Relaxed structures: C2/c LuNbO4(22-1) on Fm-3m HfO2(111)

1 cell of LuNbO4(22-1) on 4 of HfO2(111), with [1-10] along [1-21]; the film is strained by −2.9% and −4.6% in the plane and +6.6% along its normal. The learned potential PET-MAD placed the film on the substrate, for up to three pairs of terminations. DFT then relaxed up to 6 Å on each side of the interface, with the rest of the substrate held and the rest of the film rigid, and the same atoms of each slab alone.

The interface (28 Hf, 14 Lu, 14 Nb and 112 O atoms), relaxed in r2SCAN+rVV10:
168
Lattice="0 6.1702 0 -7.1247 0 0 0 0 56" pbc="T T F"
O -7.123 2.056 7.062
O -3.56 2.056 7.062
O -5.342 5.141 7.062
O -1.779 5.141 7.062
Hf -5.346 3.079 7.86
Hf -1.784 3.079 7.86
Hf -3.565 6.164 7.86
Hf -0.003 6.164 7.86
O -5.343 1.027 8.593
O -1.78 1.027 8.593
O -7.124 4.112 8.593
O -3.561 4.112 8.593
O -5.343 3.083 9.994
O -1.781 3.083 9.994
O -3.562 6.168 9.994
O 0 6.168 9.994
Hf -5.35 1.026 10.736
Hf -1.787 1.026 10.736
Hf -3.568 4.111 10.736
Hf -0.006 4.111 10.736
O -3.563 2.055 11.464
O 0 2.055 11.464
O -5.344 5.14 11.464
O -1.782 5.14 11.464
O -5.343 1.028 12.931
O -1.781 1.028 12.931
O -3.562 4.114 12.931
O 0 4.114 12.931
Hf -3.562 2.057 13.659
Hf 0 2.057 13.659
Hf -5.343 5.142 13.659
Hf -1.781 5.142 13.659
O -3.562 0 14.386
O 0 0 14.386
O -5.343 3.085 14.386
O -1.781 3.085 14.386
O -3.562 2.057 15.84
O 0 2.057 15.84
O -5.343 5.142 15.84
O -1.781 5.142 15.84
Hf -3.562 0 16.567
Hf 0 0 16.567
Hf -5.343 3.085 16.567
Hf -1.781 3.085 16.567
O -5.343 1.028 17.294
O -1.781 1.028 17.294
O -3.562 4.114 17.294
O 0 4.114 17.294
O -3.562 0 18.749
O 0 0 18.749
O -5.343 3.085 18.749
O -1.781 3.085 18.749
Hf -5.343 1.028 19.476
Hf -1.781 1.028 19.476
Hf -3.562 4.114 19.476
Hf 0 4.114 19.476
O -3.562 2.057 20.203
O 0 2.057 20.203
O -5.343 5.142 20.203
O -1.781 5.142 20.203
O -3.531 4.037 21.611
O -0.024 4.036 21.623
O -1.749 1.113 21.741
O -5.376 1.151 21.725
Hf -7.123 2.097 22.405
Hf -3.579 2.073 22.422
Hf -5.335 5.18 22.374
Hf -1.796 5.165 22.396
O -3.585 6.108 22.966
O -7.109 6 23.114
O -5.292 3.305 23.236
O -1.808 3.186 23.268
O -6.959 1.913 24.456
O -3.672 1.918 24.562
O -1.858 5.388 24.656
O -5.274 5.377 24.83
Hf -1.798 3.138 25.322
Hf -5.36 3.204 25.343
Hf -0.037 0.043 25.354
Hf -3.52 0.063 25.426
O -0.065 4.069 25.745
O -3.502 3.946 26.093
O -1.647 1.307 26.166
O -5.506 1.321 26.41
O -3.495 0.037 27.424
O -5.543 3.594 27.646
O -0.111 5.933 27.555
O -1.564 3.386 27.897
Nb -5.293 1.179 28.328
Lu -1.779 1.188 28.372
Lu -3.568 4.304 28.425
Nb -7.101 4.251 28.461
O -3.776 2.123 28.847
O -6.873 1.867 29.134
O -5.186 5.706 29.258
O -1.893 5.461 29.489
O -6.901 4.172 30.332
O -1.968 1.653 30.707
O -3.683 4.032 30.715
O -5.095 1.465 31.158
Nb -1.78 5.444 31.39
Lu -7.099 2.325 31.507
Lu -5.309 5.447 31.468
Nb -3.502 2.345 31.557
O -0.186 0.141 31.832
O -1.52 3.81 32.289
O -3.301 6.128 32.254
O -5.512 3.576 32.608
O -3.264 2.294 33.422
O -0.172 2.072 33.776
O -5.516 5.903 33.81
O -1.534 5.777 34.217
Nb -5.342 3.605 34.484
Lu -1.732 3.567 34.523
Lu -3.54 0.463 34.62
Nb -7.056 0.428 34.66
O -3.736 4.422 34.925
O -6.883 4.297 35.334
O -5.101 1.96 35.366
O -2.002 1.731 35.721
O -6.892 0.465 36.528
O -3.801 0.243 36.882
O -2.02 4.074 36.916
O -5.163 3.948 37.324
Lu -5.36 1.738 37.63
Nb -1.846 1.776 37.591
Lu -0.044 4.804 37.727
Nb -3.56 4.769 37.767
O -0.24 2.593 38.032
O -3.387 2.468 38.44
O -1.604 0.132 38.472
O -5.63 6.073 38.828
O -3.396 4.806 39.635
O -5.649 2.245 40.023
O -0.305 4.585 39.989
O -1.667 2.119 40.43
Nb -5.474 6.117 40.697
Lu -1.864 6.079 40.736
Lu -3.672 2.975 40.833
Nb -0.063 2.94 40.873
O -3.868 0.764 41.138
O -7.016 0.639 41.547
O -5.233 4.473 41.579
O -2.134 4.244 41.934
O -7.024 2.977 42.742
O -3.842 2.735 43.116
O -2.133 0.417 43.184
O -5.21 0.219 43.544
Nb -1.914 4.275 43.787
Lu -5.453 4.18 43.896
Lu -0.098 1.103 43.967
Nb -3.66 1.112 44.056
O -0.312 5.099 44.206
O -1.654 2.638 44.704
O -3.469 4.895 44.679
O -5.543 2.249 45.078
O -3.302 1.054 45.934
O -0.393 0.864 46.237
O -5.646 4.571 46.211
O -1.729 4.597 46.668
Lu -1.8 2.454 46.869
Lu -3.796 5.285 46.866
Nb -5.453 2.302 47.004
Nb -0.078 5.413 47.219
O -3.844 3.145 47.598
O -5.246 0.574 47.701
O -6.981 3.048 47.781
O -0.483 5.824 48.855

The strained slab of C2/c LuNbO4(22-1) alone (14 Lu, 14 Nb and 56 O atoms), relaxed in r2SCAN+rVV10:
84
Lattice="0 6.1702 0 -7.1247 0 0 0 0 35.84" pbc="T T F"
O -4.181 6.123 7.074
O -5.597 3.557 7.567
O -0.026 6.007 7.623
O -1.577 3.397 7.758
Nb -5.197 0.971 8.223
Nb -7.113 4.245 8.356
Lu -3.655 4.27 8.392
Lu -1.597 1.276 8.485
O -3.724 2.058 8.674
O -6.837 1.896 9.151
O -2.052 5.507 9.377
O -5.043 5.72 9.385
O -6.992 4.26 10.275
O -1.946 1.658 10.635
O -3.706 3.963 10.649
O -5.073 1.464 11.202
Nb -1.755 5.414 11.287
Lu -7.071 2.35 11.424
Nb -3.476 2.321 11.548
Lu -5.31 5.449 11.508
O -0.207 0.153 11.797
O -1.538 3.795 12.242
O -3.256 6.103 12.195
O -5.515 3.578 12.595
O -3.251 2.287 13.409
O -0.16 2.066 13.764
O -5.504 5.896 13.797
O -1.522 5.77 14.205
Nb -5.33 3.598 14.472
Lu -1.72 3.56 14.511
Nb -7.044 0.421 14.648
Lu -3.527 0.456 14.608
O -3.724 4.415 14.913
O -6.871 4.29 15.321
O -5.088 1.954 15.354
O -1.989 1.725 15.709
O -6.88 0.458 16.516
O -3.788 0.237 16.87
O -2.008 4.067 16.904
O -5.15 3.941 17.311
Lu -5.348 1.731 17.617
Nb -1.834 1.77 17.578
Lu -0.031 4.797 17.715
Nb -3.547 4.762 17.754
O -0.228 2.586 18.019
O -3.375 2.461 18.428
O -1.592 0.125 18.46
O -5.618 6.066 18.815
O -3.383 4.8 19.623
O -5.636 2.238 20.01
O -0.292 4.578 19.977
O -1.654 2.112 20.418
Nb -5.462 6.111 20.685
Lu -1.852 6.072 20.724
Lu -3.66 2.968 20.821
Nb -0.051 2.933 20.861
O -3.856 0.757 21.126
O -7.003 0.632 21.534
O -5.221 4.466 21.567
O -2.122 4.237 21.922
O -7.012 2.971 22.729
O -3.83 2.728 23.104
O -2.12 0.411 23.171
O -5.198 0.213 23.531
Nb -1.902 4.268 23.775
Lu -5.441 4.173 23.884
Nb -3.647 1.105 24.044
Lu -0.086 1.097 23.954
O -0.299 5.093 24.194
O -1.641 2.631 24.691
O -3.456 4.888 24.666
O -5.53 2.242 25.066
O -3.29 1.048 25.922
O -0.38 0.857 26.224
O -5.633 4.565 26.199
O -1.717 4.59 26.656
Lu -1.788 2.447 26.857
Lu -3.784 5.279 26.854
Nb -5.441 2.296 26.991
Nb -0.066 5.406 27.206
O -3.832 3.139 27.586
O -5.234 0.568 27.689
O -6.968 3.041 27.769
O -0.471 5.817 28.843
